Relaxed structures: Fm-3m KBr(100) on F-43m GaN(110)

2 cells of KBr(100) on 3 of GaN(110), with [011] along [001]; the film is strained by +3.0% and −2.8% in the plane and +0.2% along its normal. The learned potential PET-MAD placed the film on the substrate, for up to three pairs of terminations. DFT then relaxed up to 6 Å on each side of the interface, with the rest of the substrate held and the rest of the film rigid, and the same atoms of each slab alone.

The interface (12 Br, 36 Ga, 12 K and 36 N atoms), relaxed in r2SCAN+rVV10:
96
Lattice="0 4.4965 0 -9.5386 0 0 0 0 50.4" pbc="T T F"
N -9.536 3.362 6.997
N -6.356 3.362 6.997
N -3.177 3.362 6.997
Ga -7.947 2.466 7.225
Ga -4.767 2.466 7.225
Ga -1.588 2.466 7.225
Ga -9.537 0.015 8.555
Ga -6.357 0.015 8.555
Ga -3.177 0.015 8.555
N -7.947 1.116 8.595
N -4.768 1.116 8.595
N -1.588 1.116 8.595
Ga -7.948 2.258 10.207
Ga -4.768 2.258 10.207
Ga -1.589 2.258 10.207
N -6.358 3.382 10.179
N -3.179 3.382 10.179
N 0.001 3.382 10.179
Ga -6.359 0 11.773
Ga -3.179 0 11.773
Ga 0 0 11.773
N -7.949 1.124 11.773
N -4.769 1.124 11.773
N -1.59 1.124 11.773
Ga -7.949 2.248 13.362
Ga -4.769 2.248 13.362
Ga -1.59 2.248 13.362
N -6.359 3.372 13.362
N -3.179 3.372 13.362
N 0 3.372 13.362
Ga -6.359 0 14.952
Ga -3.179 0 14.952
Ga 0 0 14.952
N -7.949 1.124 14.952
N -4.769 1.124 14.952
N -1.59 1.124 14.952
Ga -7.949 2.248 16.542
Ga -4.769 2.248 16.542
Ga -1.59 2.248 16.542
N -6.359 3.372 16.542
N -3.179 3.372 16.542
N 0 3.372 16.542
Ga -6.359 0 18.132
Ga -3.179 0 18.132
Ga 0 0 18.132
N -7.949 1.124 18.132
N -4.769 1.124 18.132
N -1.59 1.124 18.132
Ga -7.96 2.248 19.713
Ga -4.758 2.248 19.714
Ga -1.59 2.241 19.735
N -6.359 3.357 19.694
N -3.174 3.374 19.728
N -0.006 3.374 19.727
Ga -6.359 0.013 21.233
Ga -0.011 0 21.319
N -7.957 1.121 21.288
N -4.762 1.122 21.289
N -1.59 1.136 21.337
Ga -3.169 4.496 21.32
N -6.36 3.339 22.812
Ga -7.965 2.259 22.899
Ga -4.754 2.259 22.9
N -3.177 3.367 22.942
N -0.004 3.366 22.94
Ga -1.591 2.242 22.987
Ga -6.36 0.198 24.113
Ga -9.502 0.163 24.399
Ga -3.217 0.162 24.402
N -7.908 1.137 24.456
N -4.811 1.136 24.457
N -1.59 1.082 24.539
K -6.353 1.726 26.858
Br -8.88 3.802 26.985
Br -3.82 3.799 26.98
K -1.579 1.606 27.177
Br -6.352 1.626 30.219
K -8.736 3.874 30.283
K -3.969 3.875 30.282
Br -1.584 1.623 30.379
K -6.351 1.622 33.563
K -1.582 1.622 33.563
Br -8.736 3.87 33.563
Br -3.966 3.87 33.563
Br -6.351 1.622 36.842
Br -1.582 1.622 36.842
K -8.736 3.87 36.842
K -3.966 3.87 36.842
K -6.339 1.63 40.126
K -1.57 1.63 40.126
Br -8.74 3.869 40.116
Br -3.971 3.869 40.116
Br -6.351 1.621 43.4
Br -1.581 1.621 43.4
K -8.735 3.871 43.383
K -3.965 3.871 43.383

The strained slab of Fm-3m KBr(100) alone (12 Br and 12 K atoms), relaxed in r2SCAN+rVV10:
24
Lattice="0 4.4965 0 -9.5386 0 0 0 0 30.24" pbc="T T F"
K -6.349 1.621 6.936
K -1.579 1.621 6.936
Br -8.734 3.87 6.922
Br -3.965 3.87 6.922
Br -6.349 1.62 10.207
Br -1.58 1.62 10.207
K -8.733 3.868 10.201
K -3.964 3.868 10.201
K -6.349 1.62 13.481
K -1.58 1.62 13.481
Br -8.734 3.868 13.481
Br -3.964 3.868 13.481
Br -6.349 1.62 16.76
Br -1.58 1.62 16.76
K -8.734 3.868 16.76
K -3.964 3.868 16.76
K -6.337 1.628 20.044
K -1.568 1.628 20.044
Br -8.738 3.867 20.034
Br -3.969 3.867 20.034
Br -6.349 1.619 23.318
Br -1.579 1.619 23.318
K -8.733 3.869 23.301
K -3.963 3.869 23.301
